Relaxed structures from a DFT study of an adlayer of MeCp on Si-terminated ZrSi2(021) (axes c < a < b)

They can include metastable forms and reference structures, such as a clean host or a free molecule. Learned potentials proposed many of the starting structures, and made any amorphous part.

A slab (C24H28Si60Zr30), relaxed in rev-vdW-DF2 with the first 50 atoms held:
142
Lattice="12.395 0 0 -1.3933 12.3164 0 0 0 27.5" pbc="T T F"
Si 7.082 2.377 6
Si 4.324 4.841 6
Si 1.566 7.304 6
Si 11.204 9.767 6
Si 8.446 12.23 6
Si 2.045 2.289 6.352
Si 11.682 4.753 6.352
Si 8.925 7.216 6.352
Si 6.167 9.679 6.352
Si 3.409 12.143 6.352
Zr 0.223 0.25 7.045
Zr 9.861 2.713 7.045
Zr 7.103 5.177 7.045
Zr 4.345 7.64 7.045
Zr 1.588 10.103 7.045
Zr 7.454 0.019 7.301
Zr 4.696 2.482 7.301
Zr 1.939 4.946 7.301
Zr -0.819 7.409 7.301
Zr 8.818 9.872 7.301
Si 2.875 0.443 7.993
Si 0.117 2.906 7.993
Si 9.754 5.369 7.993
Si 6.997 7.833 7.993
Si 4.239 10.296 7.993
Si 10.233 0.355 8.345
Si 7.476 2.818 8.345
Si 4.718 5.282 8.345
Si 1.96 7.745 8.345
Si -0.797 10.208 8.345
Si 5.992 1.158 9.291
Si 3.235 3.621 9.291
Si 0.477 6.085 9.291
Si 10.114 8.548 9.291
Si 7.357 11.011 9.291
Si 0.956 1.07 9.642
Si 10.593 3.533 9.642
Si 7.835 5.997 9.642
Si 5.078 8.46 9.642
Si 2.32 10.923 9.642
Zr 8.771 1.494 10.335
Zr 6.014 3.957 10.335
Zr 3.256 6.421 10.335
Zr 0.499 8.884 10.335
Zr 10.136 11.347 10.335
Zr 3.607 1.263 10.591
Zr 0.849 3.726 10.591
Zr 10.487 6.189 10.591
Zr 7.729 8.653 10.591
Zr 4.971 11.116 10.591
Si 11.433 1.706 11.259
Si 8.692 4.162 11.259
Si 5.924 6.634 11.297
Si 3.169 9.098 11.251
Si 0.419 11.55 11.254
Si 6.364 1.567 11.634
Si 3.61 4.036 11.624
Si 0.881 6.537 11.637
Si 10.492 8.975 11.635
Si 7.722 11.435 11.644
Si 2.153 2.403 12.576
Si 11.799 4.886 12.57
Si 9.038 7.334 12.596
Si 6.266 9.791 12.599
Si 3.506 12.254 12.573
Si 9.494 2.296 12.96
Si 6.712 4.827 12.977
Si 1.231 9.636 13.023
Si 10.854 12.135 13.049
Si 3.957 7.223 13.053
Zr 4.84 2.638 13.588
Zr 2.078 5.124 13.589
Zr -0.642 7.568 13.611
Zr 8.966 10.04 13.638
Zr 7.58 0.212 13.662
Zr 2.529 0.041 13.823
Zr -0.213 2.525 13.809
Zr 9.418 4.948 13.847
Zr 6.665 7.457 13.935
Zr 3.869 9.928 13.865
Si -0.717 10.252 14.343
Si 10.283 0.487 14.386
Si 7.533 2.864 14.369
Si 4.752 5.322 14.374
Si 2.122 7.878 14.515
Si 2.373 2.627 14.913
Si -0.384 5.085 14.894
Si 9.297 7.545 14.917
Si 6.467 10.067 14.929
Si 4.985 0.132 15.066
C 8.19 1.524 15.933
C 9.618 1.093 16.199
C 8.123 3.015 16.238
H 7.325 5.641 16.209
C -0.339 10.731 16.226
C 5.055 5.449 16.33
H 0.36 11.582 16.318
H 7.399 0.915 16.377
C 6.37 6.131 16.377
H 0.008 1.934 16.509
H 10.121 11.841 16.603
H 4.994 4.409 16.673
H 1.059 8.988 16.651
H 9.659 0.172 16.806
C 10.284 2.282 16.801
H 7.275 3.39 16.822
C 9.458 3.36 16.765
C 0.081 9.439 16.808
C 10.692 10.933 16.758
C 4.124 6.416 16.933
C 6.181 7.407 16.88
H 4.172 9.613 16.99
C 5.108 0.373 17.115
H 9.714 4.35 17.149
H 3.059 6.232 17.074
H 6.97 8.129 17.075
C 4.787 7.578 17.234
C 11.684 2.252 17.299
H 4.652 12.166 17.359
C 4.958 1.778 17.529
H 5.738 2.53 17.452
C -0.963 8.921 17.533
C 10.325 9.846 17.522
H 2.252 10.99 17.456
C 2.463 12.051 17.552
H 12.013 3.234 17.665
C 4.206 8.836 17.779
H 8.224 10.242 17.83
H 2.345 3.642 17.908
H 11.425 7.951 18.032
C 3.022 0.696 18.058
H 11.805 1.509 18.108
C 3.707 1.974 18.063
H 3.181 8.684 18.145
H 8.743 8.593 18.27
C 9.043 9.651 18.268
H 2.006 0.535 18.423
C 3.115 3.242 18.592
H 4.816 9.247 18.6
H 3.875 4.023 18.729
H 9.153 9.954 19.322
H 2.624 3.068 19.562

A slab (C24H28Si60Zr30), relaxed in rev-vdW-DF2 with the first 50 atoms held:
142
Lattice="12.395 0 0 -1.3933 12.3164 0 0 0 27.5" pbc="T T F"
Si 7.082 2.377 6
Si 4.324 4.841 6
Si 1.566 7.304 6
Si 11.204 9.767 6
Si 8.446 12.23 6
Si 2.045 2.289 6.352
Si 11.682 4.753 6.352
Si 8.925 7.216 6.352
Si 6.167 9.679 6.352
Si 3.409 12.143 6.352
Zr 0.223 0.25 7.045
Zr 9.861 2.713 7.045
Zr 7.103 5.177 7.045
Zr 4.345 7.64 7.045
Zr 1.588 10.103 7.045
Zr 7.454 0.019 7.301
Zr 4.696 2.482 7.301
Zr 1.939 4.946 7.301
Zr -0.819 7.409 7.301
Zr 8.818 9.872 7.301
Si 2.875 0.443 7.993
Si 0.117 2.906 7.993
Si 9.754 5.369 7.993
Si 6.997 7.833 7.993
Si 4.239 10.296 7.993
Si 10.233 0.355 8.345
Si 7.476 2.818 8.345
Si 4.718 5.282 8.345
Si 1.96 7.745 8.345
Si -0.797 10.208 8.345
Si 5.992 1.158 9.291
Si 3.235 3.621 9.291
Si 0.477 6.085 9.291
Si 10.114 8.548 9.291
Si 7.357 11.011 9.291
Si 0.956 1.07 9.642
Si 10.593 3.533 9.642
Si 7.835 5.997 9.642
Si 5.078 8.46 9.642
Si 2.32 10.923 9.642
Zr 8.771 1.494 10.335
Zr 6.014 3.957 10.335
Zr 3.256 6.421 10.335
Zr 0.499 8.884 10.335
Zr 10.136 11.347 10.335
Zr 3.607 1.263 10.591
Zr 0.849 3.726 10.591
Zr 10.487 6.189 10.591
Zr 7.729 8.653 10.591
Zr 4.971 11.116 10.591
Si 11.44 1.702 11.3
Si 8.677 4.174 11.253
Si 5.935 6.626 11.268
Si 3.163 9.103 11.274
Si 0.401 11.558 11.253
Si 6.396 1.599 11.634
Si 3.616 4.048 11.623
Si 0.844 6.505 11.628
Si 10.497 8.99 11.644
Si 7.74 11.43 11.639
Si 2.153 2.402 12.572
Si 11.778 4.862 12.584
Si 9.029 7.337 12.568
Si 6.271 9.804 12.586
Si 3.521 12.263 12.569
Si 1.168 9.683 13.029
Si 10.845 12.126 13.036
Si 9.474 2.288 13.058
Si 6.725 4.715 13.067
Si 3.967 7.202 13.08
Zr 7.581 0.191 13.608
Zr 4.87 2.642 13.577
Zr 2.074 5.094 13.594
Zr -0.683 7.595 13.595
Zr 8.988 10.03 13.623
Zr 2.524 0.034 13.844
Zr 6.67 7.442 13.831
Zr -0.213 2.525 13.94
Zr 9.383 4.992 13.852
Zr 3.867 9.924 13.882
Si 10.265 0.409 14.404
Si 4.767 5.321 14.441
Si 2.01 7.815 14.374
Si 7.631 2.95 14.525
Si -0.675 10.356 14.527
Si 5.108 0.213 14.884
Si 2.426 2.622 14.889
Si -0.415 5.138 14.901
Si 6.48 9.996 14.924
Si 9.151 7.495 15.031
H 0.43 0.673 16.222
C 2.424 8.208 16.293
C 10.557 0.617 16.357
C 11.906 1.232 16.389
C 4.883 5.564 16.424
H 3.139 7.413 16.532
H 3.979 9.876 16.456
H 5.149 6.619 16.61
C 2.93 9.572 16.574
H 6.941 4.623 16.652
H 9.072 11.911 16.741
C 11.785 2.515 16.895
C 5.877 4.561 16.874
H 2.639 5.568 16.931
H 10.11 10.083 16.906
C 9.679 1.631 16.958
H 9.829 4.809 17.007
C 3.609 5.083 17.023
H 0.462 7.287 16.97
C 9.414 7.934 17.013
C 1.119 8.157 16.977
H 8.607 1.5 17.104
H 0.219 3.196 17.092
H 2.888 0.033 17.247
H 10.371 7.436 17.221
C 9.322 9.388 17.195
C 10.402 2.758 17.259
C 1.989 10.257 17.319
H 5.887 1.521 17.459
C 0.862 9.382 17.532
C 5.252 3.57 17.588
C 8.183 7.407 17.623
C 3.844 3.901 17.668
H 7.937 6.351 17.713
C 9.886 4.044 17.808
C 8.106 9.684 17.764
C 2.081 11.641 17.864
H 3.116 12.004 17.88
C 7.392 8.453 18.037
H 7.726 10.679 18
H 5.267 8.856 18.094
H -0.044 9.665 18.07
C 5.884 2.354 18.185
H 3.092 3.289 18.17
H 8.879 3.93 18.232
H 6.928 2.541 18.472
H 10.55 4.452 18.586
C 6.052 8.369 18.697
H 5.752 7.326 18.867
H 1.673 11.688 18.886
H 5.337 2.016 19.078
H 6.062 8.883 19.672

A slab (C30H35Si60Zr30), relaxed in rev-vdW-DF2 with the first 50 atoms held:
155
Lattice="12.395 0 0 -1.3933 12.3164 0 0 0 27.5" pbc="T T F"
Si 7.082 2.377 6
Si 4.324 4.841 6
Si 1.566 7.304 6
Si 11.204 9.767 6
Si 8.446 12.23 6
Si 2.045 2.289 6.352
Si 11.682 4.753 6.352
Si 8.925 7.216 6.352
Si 6.167 9.679 6.352
Si 3.409 12.143 6.352
Zr 0.223 0.25 7.045
Zr 9.861 2.713 7.045
Zr 7.103 5.177 7.045
Zr 4.345 7.64 7.045
Zr 1.588 10.103 7.045
Zr 7.454 0.019 7.301
Zr 4.696 2.482 7.301
Zr 1.939 4.946 7.301
Zr -0.819 7.409 7.301
Zr 8.818 9.872 7.301
Si 2.875 0.443 7.993
Si 0.117 2.906 7.993
Si 9.754 5.369 7.993
Si 6.997 7.833 7.993
Si 4.239 10.296 7.993
Si 10.233 0.355 8.345
Si 7.476 2.818 8.345
Si 4.718 5.282 8.345
Si 1.96 7.745 8.345
Si -0.797 10.208 8.345
Si 5.992 1.158 9.291
Si 3.235 3.621 9.291
Si 0.477 6.085 9.291
Si 10.114 8.548 9.291
Si 7.357 11.011 9.291
Si 0.956 1.07 9.642
Si 10.593 3.533 9.642
Si 7.835 5.997 9.642
Si 5.078 8.46 9.642
Si 2.32 10.923 9.642
Zr 8.771 1.494 10.335
Zr 6.014 3.957 10.335
Zr 3.256 6.421 10.335
Zr 0.499 8.884 10.335
Zr 10.136 11.347 10.335
Zr 3.607 1.263 10.591
Zr 0.849 3.726 10.591
Zr 10.487 6.189 10.591
Zr 7.729 8.653 10.591
Zr 4.971 11.116 10.591
Si 11.444 1.713 11.278
Si 8.686 4.176 11.28
Si 5.929 6.638 11.277
Si 3.171 9.103 11.281
Si 0.414 11.565 11.279
Si 6.359 1.568 11.604
Si 3.602 4.031 11.602
Si 0.843 6.495 11.604
Si 10.482 8.958 11.603
Si 7.723 11.421 11.602
Si 2.125 2.385 12.568
Si 11.765 4.849 12.573
Si 9.005 7.312 12.568
Si 6.249 9.775 12.571
Si 3.492 12.239 12.571
Si 9.447 2.297 13.072
Si 6.697 4.756 13.068
Si 3.932 7.224 13.07
Si 1.179 9.684 13.075
Si 10.818 12.149 13.066
Zr 7.585 0.161 13.546
Zr 4.824 2.623 13.548
Zr 2.07 5.087 13.544
Zr -0.692 7.551 13.549
Zr 8.949 10.014 13.543
Zr 2.527 0.063 13.883
Zr -0.23 2.527 13.877
Zr 9.409 4.99 13.889
Zr 6.648 7.453 13.874
Zr 3.897 9.916 13.888
Si 10.238 0.396 14.386
Si 7.471 2.855 14.405
Si 4.72 5.322 14.38
Si 1.957 7.782 14.403
Si -0.802 10.247 14.393
Si 5.168 0.209 14.886
Si 2.401 2.668 14.884
Si -0.341 5.137 14.889
Si 9.278 7.596 14.884
Si 6.539 10.062 14.886
H 9.992 4.243 16.049
H 0.27 1.906 16.134
H 7.138 6.834 16.125
H 4.479 9.157 16.054
H 1.69 11.661 16.06
H 5.912 4.539 16.239
C 5.302 5.465 16.245
H 10.042 11.927 16.245
C 10.828 0.538 16.252
H 8.625 2.05 16.301
C 8.077 3.011 16.274
H 3.104 6.966 16.297
C 2.559 7.93 16.273
H 0.358 9.443 16.275
C -0.208 10.396 16.26
C 8.978 4.168 16.485
C 3.467 9.079 16.495
C 0.682 11.554 16.503
C 11.667 1.717 16.57
C 6.142 6.642 16.565
C 9.851 0.484 17.359
C 7.128 3.09 17.401
H 3.534 4.661 17.429
C 4.329 5.405 17.356
C 1.61 8.004 17.4
C -1.159 10.434 17.388
H 7.664 12.057 17.434
H 0.783 7.308 17.548
H 10.416 9.726 17.518
H 6.305 2.39 17.556
C 8.602 4.845 17.624
C 3.097 9.745 17.642
H 3.233 1.383 17.715
C 11.24 2.28 17.75
C 0.303 12.191 17.663
H 0.19 3.961 17.842
H 10.264 6.207 17.772
C 5.724 7.194 17.753
H 7.016 8.917 17.828
H 4.754 11.114 17.779
H 8.676 6.965 17.971
H 3.167 11.85 18.066
C 10.117 1.5 18.234
C 7.461 4.157 18.19
C 9.26 6.057 18.197
C 4.602 6.413 18.236
C 1.95 9.061 18.2
C 3.767 10.941 18.233
C -0.835 11.479 18.208
C 2.351 1.062 18.288
H 1.657 1.916 18.332
C 11.843 3.442 18.468
C 6.339 8.343 18.481
H 11.069 4.168 18.76
H 5.568 9.026 18.867
H 9.558 1.728 19.142
H 6.933 4.476 19.09
H 1.424 9.375 19.103
H 11.029 11.768 19.116
H 4.049 6.634 19.151
H 2.66 0.847 19.325
H 9.34 5.991 19.294
H 3.887 10.836 19.324
H -0.056 3.118 19.399
H 6.92 7.993 19.352

A slab (C30H35Si60Zr30), relaxed in rev-vdW-DF2 with the first 50 atoms held:
155
Lattice="12.395 0 0 -1.3933 12.3164 0 0 0 27.5" pbc="T T F"
Si 7.082 2.377 6
Si 4.324 4.841 6
Si 1.566 7.304 6
Si 11.204 9.767 6
Si 8.446 12.23 6
Si 2.045 2.289 6.352
Si 11.682 4.753 6.352
Si 8.925 7.216 6.352
Si 6.167 9.679 6.352
Si 3.409 12.143 6.352
Zr 0.223 0.25 7.045
Zr 9.861 2.713 7.045
Zr 7.103 5.177 7.045
Zr 4.345 7.64 7.045
Zr 1.588 10.103 7.045
Zr 7.454 0.019 7.301
Zr 4.696 2.482 7.301
Zr 1.939 4.946 7.301
Zr -0.819 7.409 7.301
Zr 8.818 9.872 7.301
Si 2.875 0.443 7.993
Si 0.117 2.906 7.993
Si 9.754 5.369 7.993
Si 6.997 7.833 7.993
Si 4.239 10.296 7.993
Si 10.233 0.355 8.345
Si 7.476 2.818 8.345
Si 4.718 5.282 8.345
Si 1.96 7.745 8.345
Si -0.797 10.208 8.345
Si 5.992 1.158 9.291
Si 3.235 3.621 9.291
Si 0.477 6.085 9.291
Si 10.114 8.548 9.291
Si 7.357 11.011 9.291
Si 0.956 1.07 9.642
Si 10.593 3.533 9.642
Si 7.835 5.997 9.642
Si 5.078 8.46 9.642
Si 2.32 10.923 9.642
Zr 8.771 1.494 10.335
Zr 6.014 3.957 10.335
Zr 3.256 6.421 10.335
Zr 0.499 8.884 10.335
Zr 10.136 11.347 10.335
Zr 3.607 1.263 10.591
Zr 0.849 3.726 10.591
Zr 10.487 6.189 10.591
Zr 7.729 8.653 10.591
Zr 4.971 11.116 10.591
Si 11.444 1.713 11.28
Si 8.687 4.175 11.278
Si 5.928 6.64 11.28
Si 3.171 9.102 11.28
Si 0.413 11.566 11.277
Si 6.36 1.567 11.602
Si 3.601 4.032 11.603
Si 0.845 6.495 11.603
Si 10.481 8.958 11.602
Si 7.724 11.422 11.604
Si 2.128 2.387 12.572
Si 11.764 4.849 12.568
Si 9.007 7.312 12.57
Si 6.25 9.776 12.571
Si 3.49 12.238 12.568
Si 9.455 2.293 13.07
Si 6.692 4.761 13.068
Si 3.936 7.222 13.074
Si 1.182 9.685 13.065
Si 10.811 12.151 13.071
Zr 7.582 0.161 13.548
Zr 4.828 2.624 13.543
Zr 2.068 5.088 13.548
Zr -0.688 7.551 13.544
Zr 8.95 10.014 13.545
Zr 2.528 0.065 13.875
Zr -0.226 2.527 13.888
Zr 9.408 4.99 13.876
Zr 6.655 7.453 13.886
Zr 3.893 9.918 13.885
Si 10.229 0.392 14.405
Si 7.476 2.858 14.382
Si 4.717 5.32 14.398
Si 1.957 7.784 14.397
Si -0.792 10.25 14.382
Si 5.157 0.206 14.883
Si 2.418 2.675 14.887
Si -0.354 5.135 14.883
Si 9.295 7.598 14.885
Si 6.535 10.064 14.886
H 0.362 1.767 16.041
H 9.923 4.334 16.097
H 7.226 6.718 16.066
H 4.46 9.189 16.05
H 1.628 11.767 16.131
H 8.657 2.068 16.248
C 8.062 3.004 16.247
H 0.407 9.468 16.239
C -0.205 10.392 16.247
C 10.835 0.548 16.274
H 5.875 4.508 16.283
C 5.319 5.466 16.266
H 3.114 6.982 16.284
C 2.555 7.938 16.265
H 9.985 11.9 16.302
C 11.743 1.7 16.479
C 8.923 4.173 16.541
C 6.216 6.62 16.506
C 3.45 9.095 16.492
C 0.632 11.572 16.568
C 9.89 0.635 17.403
C 7.099 2.979 17.366
C 4.364 5.517 17.39
C 1.606 7.993 17.393
H 10.423 9.585 17.427
C 11.215 10.332 17.355
H 6.293 2.249 17.46
H 3.542 4.812 17.524
H 0.785 7.29 17.535
C 11.375 2.382 17.618
C 3.074 9.751 17.643
H 7.671 12.256 17.563
C 8.524 4.753 17.722
C 5.837 7.266 17.661
H 4.651 11.215 17.705
H 2.91 1.519 17.837
H 0.654 3.728 17.761
H 9.89 6.418 17.77
H 7.437 8.702 17.762
C 0.205 12.129 17.751
H 11.469 4.503 17.953
C 10.231 1.703 18.188
C -0.351 3.59 18.185
C 7.395 3.998 18.228
C 4.692 6.566 18.205
C 1.935 9.049 18.199
H 5.845 9.339 18.226
C 3.729 10.95 18.243
C -0.915 11.345 18.233
H 3.061 11.826 18.199
C 6.499 8.454 18.278
C 9.162 5.908 18.42
C 2.201 0.971 18.475
H 8.409 6.644 18.736
H 1.424 1.672 18.812
H 9.708 2.026 19.089
H 6.852 4.242 19.142
H 4.16 6.863 19.11
H 1.406 9.351 19.104
H 10.921 11.567 19.144
H -0.274 3.531 19.282
H 9.687 5.577 19.333
H 6.713 8.282 19.346
H 3.97 10.786 19.306
H 2.739 0.636 19.379

A slab (C30H35Si60Zr30), relaxed in rev-vdW-DF2 with the first 50 atoms held:
155
Lattice="12.395 0 0 -1.3933 12.3164 0 0 0 27.5" pbc="T T F"
Si 7.082 2.377 6
Si 4.324 4.841 6
Si 1.566 7.304 6
Si 11.204 9.767 6
Si 8.446 12.23 6
Si 2.045 2.289 6.352
Si 11.682 4.753 6.352
Si 8.925 7.216 6.352
Si 6.167 9.679 6.352
Si 3.409 12.143 6.352
Zr 0.223 0.25 7.045
Zr 9.861 2.713 7.045
Zr 7.103 5.177 7.045
Zr 4.345 7.64 7.045
Zr 1.588 10.103 7.045
Zr 7.454 0.019 7.301
Zr 4.696 2.482 7.301
Zr 1.939 4.946 7.301
Zr -0.819 7.409 7.301
Zr 8.818 9.872 7.301
Si 2.875 0.443 7.993
Si 0.117 2.906 7.993
Si 9.754 5.369 7.993
Si 6.997 7.833 7.993
Si 4.239 10.296 7.993
Si 10.233 0.355 8.345
Si 7.476 2.818 8.345
Si 4.718 5.282 8.345
Si 1.96 7.745 8.345
Si -0.797 10.208 8.345
Si 5.992 1.158 9.291
Si 3.235 3.621 9.291
Si 0.477 6.085 9.291
Si 10.114 8.548 9.291
Si 7.357 11.011 9.291
Si 0.956 1.07 9.642
Si 10.593 3.533 9.642
Si 7.835 5.997 9.642
Si 5.078 8.46 9.642
Si 2.32 10.923 9.642
Zr 8.771 1.494 10.335
Zr 6.014 3.957 10.335
Zr 3.256 6.421 10.335
Zr 0.499 8.884 10.335
Zr 10.136 11.347 10.335
Zr 3.607 1.263 10.591
Zr 0.849 3.726 10.591
Zr 10.487 6.189 10.591
Zr 7.729 8.653 10.591
Zr 4.971 11.116 10.591
Si 11.444 1.712 11.28
Si 8.686 4.176 11.278
Si 5.928 6.639 11.28
Si 3.171 9.102 11.278
Si 0.413 11.566 11.281
Si 6.359 1.568 11.602
Si 3.602 4.032 11.604
Si 0.844 6.494 11.602
Si 10.481 8.958 11.603
Si 7.724 11.421 11.603
Si 2.128 2.386 12.571
Si 11.763 4.848 12.568
Si 9.008 7.313 12.572
Si 6.248 9.775 12.568
Si 3.492 12.238 12.57
Si 9.455 2.295 13.065
Si 6.69 4.761 13.072
Si 3.94 7.219 13.069
Si 1.175 9.688 13.069
Si 10.816 12.148 13.076
Zr 7.585 0.161 13.543
Zr 4.828 2.624 13.545
Zr 2.066 5.087 13.548
Zr -0.687 7.55 13.543
Zr 8.947 10.014 13.549
Zr 2.533 0.063 13.888
Zr -0.229 2.527 13.884
Zr 9.408 4.991 13.875
Zr 6.653 7.453 13.889
Zr 3.892 9.916 13.874
Si 10.229 0.394 14.396
Si 7.481 2.86 14.383
Si 4.714 5.318 14.405
Si 1.962 7.785 14.38
Si -0.8 10.245 14.401
Si 5.175 0.208 14.885
Si 2.413 2.673 14.886
Si -0.357 5.132 14.883
Si 9.297 7.601 14.888
Si 6.523 10.06 14.884
H 0.335 1.799 16.05
H 7.239 6.697 16.044
H 9.902 4.377 16.134
H 4.393 9.282 16.113
H 1.719 11.624 16.057
H 8.681 2.078 16.24
C 8.069 3.002 16.248
H 3.152 6.998 16.241
C 2.548 7.928 16.245
C 10.825 0.548 16.264
H 5.865 4.509 16.302
C 5.32 5.473 16.275
H 0.35 9.428 16.292
C -0.197 10.392 16.27
H 9.991 11.908 16.284
C 11.721 1.704 16.494
C 6.226 6.626 16.481
C 0.709 11.54 16.498
C 8.905 4.182 16.57
C 3.396 9.102 16.555
C 9.877 0.602 17.394
H 6.301 2.195 17.428
C 7.094 2.941 17.356
C 4.374 5.557 17.403
H 0.78 7.142 17.44
C 1.579 7.881 17.359
C -1.148 10.459 17.396
H 10.421 9.761 17.541
H 7.662 12.216 17.535
C 11.348 2.356 17.647
H 3.55 4.861 17.561
C 5.856 7.307 17.62
C 0.337 12.202 17.647
H 0.519 3.833 17.697
C 2.985 9.665 17.741
H 3.371 1.274 17.77
C 8.479 4.738 17.754
H 9.803 6.435 17.847
H 7.525 8.659 17.764
H 4.3 11.371 17.803
H 5.942 9.428 17.958
H 1.782 1.98 18.119
C 2.4 1.077 18.247
C 10.209 1.655 18.203
C 7.358 3.953 18.235
H 11.331 4.421 18.24
C 4.712 6.625 18.189
C 6.52 8.517 18.188
C 1.861 8.893 18.233
C -0.811 11.514 18.201
C -0.388 3.551 18.252
C 9.081 5.895 18.479
C 3.609 10.816 18.458
H 8.306 6.605 18.801
H 2.844 11.515 18.825
H 9.682 1.955 19.109
H 6.8 4.175 19.145
H 4.187 6.948 19.089
H 1.312 9.124 19.147
H -1.338 11.823 19.105
H 2.553 0.948 19.331
H -0.119 3.369 19.306
H 6.599 8.456 19.286
H 4.176 10.47 19.34
H 9.603 5.561 19.393

A slab (C30H35Si60Zr30), relaxed in rev-vdW-DF2 with the first 50 atoms held:
155
Lattice="12.395 0 0 -1.3933 12.3164 0 0 0 27.5" pbc="T T F"
Si 7.082 2.377 6
Si 4.324 4.841 6
Si 1.566 7.304 6
Si 11.204 9.767 6
Si 8.446 12.23 6
Si 2.045 2.289 6.352
Si 11.682 4.753 6.352
Si 8.925 7.216 6.352
Si 6.167 9.679 6.352
Si 3.409 12.143 6.352
Zr 0.223 0.25 7.045
Zr 9.861 2.713 7.045
Zr 7.103 5.177 7.045
Zr 4.345 7.64 7.045
Zr 1.588 10.103 7.045
Zr 7.454 0.019 7.301
Zr 4.696 2.482 7.301
Zr 1.939 4.946 7.301
Zr -0.819 7.409 7.301
Zr 8.818 9.872 7.301
Si 2.875 0.443 7.993
Si 0.117 2.906 7.993
Si 9.754 5.369 7.993
Si 6.997 7.833 7.993
Si 4.239 10.296 7.993
Si 10.233 0.355 8.345
Si 7.476 2.818 8.345
Si 4.718 5.282 8.345
Si 1.96 7.745 8.345
Si -0.797 10.208 8.345
Si 5.992 1.158 9.291
Si 3.235 3.621 9.291
Si 0.477 6.085 9.291
Si 10.114 8.548 9.291
Si 7.357 11.011 9.291
Si 0.956 1.07 9.642
Si 10.593 3.533 9.642
Si 7.835 5.997 9.642
Si 5.078 8.46 9.642
Si 2.32 10.923 9.642
Zr 8.771 1.494 10.335
Zr 6.014 3.957 10.335
Zr 3.256 6.421 10.335
Zr 0.499 8.884 10.335
Zr 10.136 11.347 10.335
Zr 3.607 1.263 10.591
Zr 0.849 3.726 10.591
Zr 10.487 6.189 10.591
Zr 7.729 8.653 10.591
Zr 4.971 11.116 10.591
Si 3.155 9.101 11.249
Si 11.438 1.71 11.275
Si 8.68 4.181 11.261
Si 5.927 6.622 11.263
Si 0.407 11.561 11.262
Si 6.348 1.577 11.631
Si 3.611 4.037 11.641
Si 0.859 6.512 11.648
Si 10.514 8.995 11.645
Si 7.737 11.428 11.621
Si 2.148 2.402 12.602
Si 11.797 4.885 12.622
Si 9.045 7.336 12.571
Si 6.266 9.79 12.565
Si 3.5 12.256 12.589
Si 9.539 2.295 12.982
Si 6.734 4.754 12.991
Si 3.948 7.234 13.047
Si 1.168 9.686 13.011
Si 10.841 12.117 13.069
Zr 7.583 0.165 13.546
Zr 2.105 5.116 13.617
Zr -0.676 7.607 13.606
Zr 8.982 10.043 13.615
Zr 4.855 2.641 13.653
Zr 6.667 7.461 13.811
Zr 3.863 9.901 13.829
Zr 2.531 0.042 13.882
Zr -0.225 2.519 13.871
Zr 9.399 4.973 13.867
Si 10.221 0.429 14.376
Si 7.511 2.83 14.392
Si 4.839 5.367 14.387
Si 2.008 7.857 14.447
Si -0.675 10.341 14.5
Si 2.368 2.664 14.935
Si 9.238 7.56 14.892
Si 6.459 10.04 14.885
Si 5.07 0.036 15.083
Si -0.5 5.025 15.093
C 5.94 3.429 15.939
H 3.453 9.578 15.99
C 2.734 8.704 16.092
C 5.511 4.845 16.221
C 10.361 0.883 16.324
H 12.087 2.363 16.299
H 5.277 2.629 16.283
C 7.408 3.324 16.279
C 11.76 1.325 16.456
H 9.57 1.624 16.491
H 6.417 7.645 16.529
H 4.239 7.078 16.576
H 0.953 9.991 16.67
C 7.778 4.66 16.79
H 4.592 4.905 16.833
C 6.718 5.508 16.801
H 0.972 6.129 16.758
H 7.729 2.471 16.899
C 3.35 7.612 16.892
C 1.59 9.15 16.934
C 5.55 0.293 17.022
H 6.378 1.017 17
C 0.063 5.54 16.952
C 8.925 11.908 17.021
C 0.089 0.323 17.063
H 8.029 11.299 17.137
H 1.164 0.333 17.25
H 8.78 4.906 17.152
C 6.738 6.909 17.301
H 10.975 7.222 17.347
H 5.408 10.739 17.393
C 10.193 11.565 17.43
H 11.219 9.675 17.465
H 3.78 1.64 17.578
H 1.034 3.571 17.552
C 11.358 6.246 17.644
H 7.744 7.203 17.629
C 0.255 4.308 17.749
C 4.533 11.328 17.667
C 4.338 0.722 17.771
C 2.633 7.418 18.041
H 6.031 7.049 18.138
C 1.54 8.377 18.054
C 10.575 10.293 18.113
H 9.683 9.7 18.364
C 3.623 11.033 18.635
C 11.709 4.267 18.735
C 10.904 5.481 18.685
C 2.624 12.092 18.702
H 0.795 8.445 18.848
H 3.774 5.805 18.913
H 11.134 10.486 19.043
C 2.879 6.41 19.117
H 2.02 5.726 19.221
H 3.625 10.143 19.265
H 2.235 0.673 19.524
H 11.572 3.461 19.459
H 9.4 6.816 19.456
H 0.847 11.205 19.528
H 8.971 5.092 19.575
C 9.805 5.811 19.644
C 1.476 12.102 19.657
H 3.016 6.903 20.094
H 10.166 5.779 20.685
H 1.831 12.089 20.7
